Relaxed structures from a DFT study of acetic acid adsorbed on bare Pt(111)

They can include metastable forms and reference structures, such as a clean host or a free molecule. Learned potentials proposed many of the starting structures, and made any amorphous part.

A slab (C2H4O2Pt64), relaxed in r2SCAN+rVV10 with the first 32 atoms held:
72
Lattice="11.1024 0 0 -5.5512 9.615 0 0 0 28" pbc="T T F"
Pt 0 1.603 5
Pt 2.776 1.603 5
Pt 5.551 1.603 5
Pt 8.327 1.603 5
Pt -1.388 4.006 5
Pt 1.388 4.006 5
Pt 4.163 4.006 5
Pt 6.939 4.006 5
Pt -2.776 6.41 5
Pt 0 6.41 5
Pt 2.776 6.41 5
Pt 5.551 6.41 5
Pt -4.163 8.814 5
Pt -1.388 8.814 5
Pt 1.388 8.814 5
Pt 4.163 8.814 5
Pt 1.388 0.801 7.266
Pt 4.163 0.801 7.266
Pt 6.939 0.801 7.266
Pt 9.715 0.801 7.266
Pt 0 3.205 7.266
Pt 2.776 3.205 7.266
Pt 5.551 3.205 7.266
Pt 8.327 3.205 7.266
Pt -1.388 5.609 7.266
Pt 1.388 5.609 7.266
Pt 4.163 5.609 7.266
Pt 6.939 5.609 7.266
Pt -2.776 8.012 7.266
Pt 0 8.012 7.266
Pt 2.776 8.012 7.266
Pt 5.551 8.012 7.266
Pt 5.551 0.013 9.546
Pt -1.388 2.402 9.502
Pt 1.388 2.402 9.502
Pt 4.173 2.392 9.533
Pt 6.93 2.393 9.532
Pt -2.771 4.803 9.5
Pt 0 4.805 9.51
Pt 2.771 4.802 9.5
Pt 5.551 4.806 9.506
Pt -4.161 7.207 9.508
Pt -1.383 7.208 9.503
Pt 1.383 7.208 9.503
Pt 4.161 7.207 9.508
Pt -2.777 9.609 9.509
Pt 2.777 9.609 9.509
Pt 5.551 9.612 9.508
Pt 0 1.593 11.792
Pt 2.749 1.59 11.781
Pt 8.354 1.59 11.781
Pt -1.385 3.997 11.792
Pt 1.385 3.997 11.792
Pt 4.151 4.019 11.772
Pt 6.951 4.019 11.772
Pt -2.775 6.399 11.791
Pt 0 6.393 11.795
Pt 2.775 6.399 11.791
Pt 5.551 6.407 11.79
Pt -4.168 8.802 11.793
Pt -1.407 8.778 11.791
Pt 1.407 8.778 11.791
Pt 4.168 8.801 11.793
Pt 5.551 1.583 11.876
H -0.054 9.126 13.758
O 5.56 1.873 14.012
O -0.038 9.348 14.734
C 5.542 1.025 14.912
C 5.537 1.448 16.341
H 5.714 2.516 16.414
H 4.564 1.203 16.772
H 6.29 0.887 16.893

A slab (C2H4O2Pt64), relaxed in r2SCAN+rVV10 with the first 32 atoms held:
72
Lattice="11.1024 0 0 -5.5512 9.615 0 0 0 28" pbc="T T F"
Pt 0 1.603 5
Pt 2.776 1.603 5
Pt 5.551 1.603 5
Pt 8.327 1.603 5
Pt -1.388 4.006 5
Pt 1.388 4.006 5
Pt 4.163 4.006 5
Pt 6.939 4.006 5
Pt -2.776 6.41 5
Pt 0 6.41 5
Pt 2.776 6.41 5
Pt 5.551 6.41 5
Pt -4.163 8.814 5
Pt -1.388 8.814 5
Pt 1.388 8.814 5
Pt 4.163 8.814 5
Pt 1.388 0.801 7.266
Pt 4.163 0.801 7.266
Pt 6.939 0.801 7.266
Pt 9.715 0.801 7.266
Pt 0 3.205 7.266
Pt 2.776 3.205 7.266
Pt 5.551 3.205 7.266
Pt 8.327 3.205 7.266
Pt -1.388 5.609 7.266
Pt 1.388 5.609 7.266
Pt 4.163 5.609 7.266
Pt 6.939 5.609 7.266
Pt -2.776 8.012 7.266
Pt 0 8.012 7.266
Pt 2.776 8.012 7.266
Pt 5.551 8.012 7.266
Pt 2.78 0.001 9.507
Pt 8.328 0 9.51
Pt 1.389 2.402 9.508
Pt 4.168 2.401 9.508
Pt 6.945 2.402 9.502
Pt 9.714 2.403 9.501
Pt -2.772 4.822 9.541
Pt 0.004 4.805 9.513
Pt 2.777 4.807 9.509
Pt 5.552 4.803 9.507
Pt -4.153 7.205 9.527
Pt -1.398 7.201 9.541
Pt 1.388 7.212 9.501
Pt 4.164 7.213 9.501
Pt 0.004 9.61 9.502
Pt 5.55 9.613 9.5
Pt 0.005 1.599 11.79
Pt 2.782 1.604 11.792
Pt 5.559 1.598 11.79
Pt 8.334 1.597 11.792
Pt -1.366 3.977 11.792
Pt 1.402 3.998 11.798
Pt 4.165 4 11.792
Pt 6.93 3.979 11.784
Pt 0.036 6.406 11.79
Pt 2.781 6.407 11.791
Pt 5.532 6.404 11.772
Pt -4.168 8.833 11.771
Pt -1.369 8.835 11.784
Pt 1.396 8.81 11.792
Pt 4.167 8.812 11.79
Pt -2.762 6.401 11.875
H -0.979 5.355 13.761
O -3.009 6.559 14.012
O -1.16 5.482 14.738
C -2.269 6.147 14.915
C -2.605 6.414 16.341
H -3.616 6.802 16.42
H -1.898 7.151 16.729
H -2.486 5.504 16.927

A slab (C2H4O2Pt64), relaxed in r2SCAN+rVV10 with the first 32 atoms held:
72
Lattice="11.1024 0 0 -5.5512 9.615 0 0 0 28" pbc="T T F"
Pt 0 1.603 5
Pt 2.776 1.603 5
Pt 5.551 1.603 5
Pt 8.327 1.603 5
Pt -1.388 4.006 5
Pt 1.388 4.006 5
Pt 4.163 4.006 5
Pt 6.939 4.006 5
Pt -2.776 6.41 5
Pt 0 6.41 5
Pt 2.776 6.41 5
Pt 5.551 6.41 5
Pt -4.163 8.814 5
Pt -1.388 8.814 5
Pt 1.388 8.814 5
Pt 4.163 8.814 5
Pt 1.388 0.801 7.266
Pt 4.163 0.801 7.266
Pt 6.939 0.801 7.266
Pt 9.715 0.801 7.266
Pt 0 3.205 7.266
Pt 2.776 3.205 7.266
Pt 5.551 3.205 7.266
Pt 8.327 3.205 7.266
Pt -1.388 5.609 7.266
Pt 1.388 5.609 7.266
Pt 4.163 5.609 7.266
Pt 6.939 5.609 7.266
Pt -2.776 8.012 7.266
Pt 0 8.012 7.266
Pt 2.776 8.012 7.266
Pt 5.551 8.012 7.266
Pt -1.385 2.417 9.54
Pt 1.392 2.401 9.513
Pt 4.165 2.403 9.508
Pt 6.94 2.399 9.507
Pt -2.765 4.801 9.527
Pt -0.011 4.797 9.542
Pt 2.775 4.808 9.501
Pt 5.551 4.809 9.5
Pt -1.384 7.211 9.508
Pt 1.391 7.206 9.502
Pt 4.163 7.21 9.51
Pt 6.937 7.209 9.501
Pt -2.775 9.613 9.509
Pt 0.004 9.611 9.508
Pt 2.781 9.612 9.502
Pt 5.55 9.613 9.501
Pt 0.02 1.571 11.789
Pt 2.788 1.592 11.798
Pt 5.551 1.595 11.792
Pt 8.317 1.575 11.782
Pt 1.422 3.999 11.794
Pt 4.166 4.002 11.79
Pt 6.919 3.999 11.77
Pt -2.781 6.428 11.772
Pt 0.018 6.43 11.786
Pt 2.783 6.404 11.792
Pt 5.553 6.406 11.79
Pt -4.16 8.808 11.791
Pt -1.383 8.814 11.793
Pt 1.394 8.808 11.79
Pt 4.169 8.806 11.792
Pt -1.373 3.999 11.875
H 0.493 3.108 13.765
O -1.649 4.102 14.012
O 0.268 3.154 14.74
C -0.905 3.699 14.915
C -1.325 3.807 16.34
H -2.281 4.314 16.41
H -1.397 2.804 16.762
H -0.561 4.344 16.902

A slab (C2H4O2Pt64), relaxed in r2SCAN+rVV10 with the first 32 atoms held:
72
Lattice="11.1024 0 0 -5.5512 9.615 0 0 0 28" pbc="T T F"
Pt 0 1.603 5
Pt 2.776 1.603 5
Pt 5.551 1.603 5
Pt 8.327 1.603 5
Pt -1.388 4.006 5
Pt 1.388 4.006 5
Pt 4.163 4.006 5
Pt 6.939 4.006 5
Pt -2.776 6.41 5
Pt 0 6.41 5
Pt 2.776 6.41 5
Pt 5.551 6.41 5
Pt -4.163 8.814 5
Pt -1.388 8.814 5
Pt 1.388 8.814 5
Pt 4.163 8.814 5
Pt 1.388 0.801 7.266
Pt 4.163 0.801 7.266
Pt 6.939 0.801 7.266
Pt 9.715 0.801 7.266
Pt 0 3.205 7.266
Pt 2.776 3.205 7.266
Pt 5.551 3.205 7.266
Pt 8.327 3.205 7.266
Pt -1.388 5.609 7.266
Pt 1.388 5.609 7.266
Pt 4.163 5.609 7.266
Pt 6.939 5.609 7.266
Pt -2.776 8.012 7.266
Pt 0 8.012 7.266
Pt 2.776 8.012 7.266
Pt 5.551 8.012 7.266
Pt 8.331 0 9.503
Pt 1.391 2.397 9.506
Pt 4.161 2.399 9.508
Pt 6.938 2.398 9.511
Pt 9.716 2.398 9.509
Pt -0.002 4.8 9.508
Pt 2.777 4.81 9.523
Pt 5.553 4.801 9.511
Pt 8.326 4.804 9.511
Pt -1.389 7.21 9.507
Pt 1.393 7.204 9.512
Pt 4.159 7.204 9.519
Pt 6.939 7.208 9.507
Pt -5.546 9.609 9.506
Pt -2.777 9.61 9.512
Pt -0.007 9.613 9.502
Pt 0.001 1.591 11.793
Pt 2.776 1.588 11.794
Pt 5.55 1.593 11.797
Pt 8.328 1.596 11.796
Pt -1.394 3.989 11.793
Pt 1.382 3.979 11.786
Pt 4.174 3.98 11.79
Pt 6.942 3.993 11.796
Pt -2.778 6.4 11.796
Pt -0.017 6.393 11.771
Pt 2.782 6.384 11.822
Pt 5.566 6.398 11.786
Pt -4.161 8.803 11.794
Pt -1.387 8.807 11.8
Pt 1.383 8.826 11.762
Pt 4.168 8.816 11.781
O 2.774 6.71 14.219
O 0.597 6.716 14.583
C 1.814 7.277 14.703
H 1.432 9.351 14.756
H -0.097 7.323 14.875
C 1.888 8.594 15.407
H 2.927 8.862 15.573
H 1.338 8.578 16.349

A slab (Pt64), relaxed in r2SCAN+rVV10 with the first 32 atoms held:
64
Lattice="11.1024 0 0 -5.5512 9.615 0 0 0 24" pbc="T T F"
Pt 0 1.603 5
Pt 2.776 1.603 5
Pt 5.551 1.603 5
Pt 8.327 1.603 5
Pt -1.388 4.006 5
Pt 1.388 4.006 5
Pt 4.163 4.006 5
Pt 6.939 4.006 5
Pt -2.776 6.41 5
Pt 0 6.41 5
Pt 2.776 6.41 5
Pt 5.551 6.41 5
Pt -4.163 8.814 5
Pt -1.388 8.814 5
Pt 1.388 8.814 5
Pt 4.163 8.814 5
Pt 1.388 0.801 7.266
Pt 4.163 0.801 7.266
Pt 6.939 0.801 7.266
Pt 9.715 0.801 7.266
Pt 0 3.205 7.266
Pt 2.776 3.205 7.266
Pt 5.551 3.205 7.266
Pt 8.327 3.205 7.266
Pt -1.388 5.609 7.266
Pt 1.388 5.609 7.266
Pt 4.163 5.609 7.266
Pt 6.939 5.609 7.266
Pt -2.776 8.012 7.266
Pt 0 8.012 7.266
Pt 2.776 8.012 7.266
Pt 5.551 8.012 7.266
Pt 0.001 0 9.509
Pt 2.777 0 9.509
Pt 5.553 0 9.509
Pt 8.328 0.001 9.509
Pt -1.386 2.404 9.509
Pt 1.389 2.404 9.509
Pt 4.165 2.404 9.509
Pt 6.941 2.404 9.509
Pt -2.774 4.809 9.51
Pt 0.001 4.808 9.509
Pt 2.777 4.808 9.509
Pt 5.553 4.808 9.509
Pt -4.162 7.212 9.51
Pt -1.387 7.212 9.51
Pt 1.389 7.212 9.509
Pt 4.165 7.212 9.509
Pt 0.003 1.604 11.789
Pt 2.779 1.604 11.789
Pt 5.555 1.604 11.789
Pt 8.33 1.604 11.789
Pt -1.384 4.007 11.789
Pt 1.391 4.007 11.789
Pt 4.166 4.007 11.789
Pt 6.942 4.007 11.789
Pt -2.772 6.411 11.79
Pt 0.004 6.412 11.79
Pt 2.779 6.412 11.789
Pt 5.554 6.411 11.788
Pt -4.16 8.816 11.789
Pt -1.384 8.816 11.789
Pt 1.392 8.815 11.79
Pt 4.167 8.815 11.79

A slab (C2H4O2Pt64), relaxed in rev-vdW-DF2 with the first 32 atoms held:
72
Lattice="11.1835 0 0 -5.5917 9.6852 0 0 0 28.2044" pbc="T T F"
Pt 0 1.615 5.037
Pt 2.796 1.615 5.037
Pt 5.591 1.615 5.037
Pt 8.388 1.615 5.037
Pt -1.398 4.035 5.037
Pt 1.398 4.035 5.037
Pt 4.193 4.035 5.037
Pt 6.99 4.035 5.037
Pt -2.796 6.457 5.037
Pt 0 6.457 5.037
Pt 2.796 6.457 5.037
Pt 5.592 6.457 5.037
Pt -4.193 8.878 5.037
Pt -1.398 8.878 5.037
Pt 1.398 8.878 5.037
Pt 4.193 8.878 5.037
Pt 1.398 0.807 7.319
Pt 4.193 0.807 7.319
Pt 6.99 0.807 7.319
Pt 9.786 0.807 7.319
Pt 0 3.228 7.319
Pt 2.796 3.228 7.319
Pt 5.592 3.228 7.319
Pt 8.388 3.228 7.319
Pt -1.398 5.65 7.319
Pt 1.398 5.65 7.319
Pt 4.193 5.65 7.319
Pt 6.99 5.65 7.319
Pt -2.796 8.07 7.319
Pt 0 8.07 7.319
Pt 2.796 8.07 7.319
Pt 5.592 8.07 7.319
Pt 0 0 9.572
Pt 2.799 0.003 9.577
Pt 8.389 0.001 9.579
Pt -1.398 2.422 9.572
Pt 1.4 2.422 9.577
Pt 4.197 2.421 9.577
Pt 6.995 2.42 9.569
Pt 0.004 4.843 9.577
Pt 2.797 4.846 9.577
Pt 5.592 4.843 9.575
Pt -2.792 4.856 9.601
Pt -4.18 7.26 9.601
Pt -1.41 7.257 9.611
Pt 1.398 7.269 9.572
Pt 4.195 7.269 9.57
Pt 0.004 9.682 9.572
Pt 0.006 1.618 11.874
Pt 2.802 1.623 11.876
Pt 5.599 1.618 11.873
Pt 8.394 1.616 11.874
Pt -1.377 4.019 11.864
Pt 1.408 4.037 11.876
Pt 4.194 4.036 11.873
Pt 6.982 4.018 11.855
Pt 0.036 6.457 11.872
Pt 2.802 6.462 11.873
Pt 5.573 6.459 11.855
Pt -4.198 8.905 11.864
Pt -1.38 8.91 11.871
Pt 1.41 8.885 11.876
Pt 4.198 8.883 11.875
Pt -2.782 6.465 11.96
H -0.95 7.46 13.862
O -3.039 6.326 14.129
O -1.149 7.363 14.85
C -2.29 6.739 15.033
H 7.55 6.047 16.541
C -2.659 6.537 16.469
H -1.888 5.923 16.956
H -2.678 7.509 16.981

A slab (C2H4O2Pt64), relaxed in vdW-DF2 with the first 32 atoms held:
72
Lattice="11.6431 0 0 -5.8215 10.0832 0 0 0 29.3636" pbc="T T F"
Pt 0 1.681 5.243
Pt 2.911 1.681 5.243
Pt 5.821 1.681 5.243
Pt 8.732 1.681 5.243
Pt -1.456 4.201 5.243
Pt 1.456 4.201 5.243
Pt 4.366 4.201 5.243
Pt 7.277 4.201 5.243
Pt -2.911 6.722 5.243
Pt 0 6.722 5.243
Pt 2.911 6.722 5.243
Pt 5.821 6.722 5.243
Pt -4.366 9.243 5.243
Pt -1.456 9.243 5.243
Pt 1.456 9.243 5.243
Pt 4.366 9.243 5.243
Pt 1.456 0.84 7.62
Pt 4.366 0.84 7.62
Pt 7.277 0.84 7.62
Pt 10.188 0.84 7.62
Pt 0 3.361 7.62
Pt 2.911 3.361 7.62
Pt 5.821 3.361 7.62
Pt 8.732 3.361 7.62
Pt -1.456 5.882 7.62
Pt 1.456 5.882 7.62
Pt 4.366 5.882 7.62
Pt 7.277 5.882 7.62
Pt -2.911 8.402 7.62
Pt 0 8.402 7.62
Pt 2.911 8.402 7.62
Pt 5.821 8.402 7.62
Pt 2.915 0.003 9.97
Pt 8.732 0.002 9.973
Pt 11.642 0 9.963
Pt -1.457 2.522 9.963
Pt 1.456 2.523 9.97
Pt 4.37 2.521 9.97
Pt 7.283 2.52 9.961
Pt 0.004 5.043 9.97
Pt 2.911 5.046 9.97
Pt 5.822 5.041 9.966
Pt -2.907 5.058 9.997
Pt -4.352 7.559 9.993
Pt -1.469 7.553 10.009
Pt 1.454 7.569 9.961
Pt 4.366 7.568 9.961
Pt 0.003 10.079 9.963
Pt 5.795 6.723 12.344
Pt 0.004 1.684 12.373
Pt 2.916 1.694 12.375
Pt 5.83 1.683 12.371
Pt 8.738 1.681 12.375
Pt -1.429 4.176 12.362
Pt 1.466 4.202 12.378
Pt 4.364 4.203 12.37
Pt 7.265 4.179 12.351
Pt -2.882 6.731 12.441
Pt 0.04 6.721 12.381
Pt 2.909 6.73 12.373
Pt 1.463 9.245 12.376
Pt 4.368 9.249 12.373
Pt -4.374 9.277 12.354
Pt -1.434 9.283 12.367
H -0.788 6.803 14.62
O -3.192 6.698 14.783
O -1.05 6.793 15.584
C -2.38 6.727 15.719
C -2.827 6.683 17.161
H 7.732 6.708 17.212
H -2.453 5.766 17.623
H -2.399 7.526 17.705
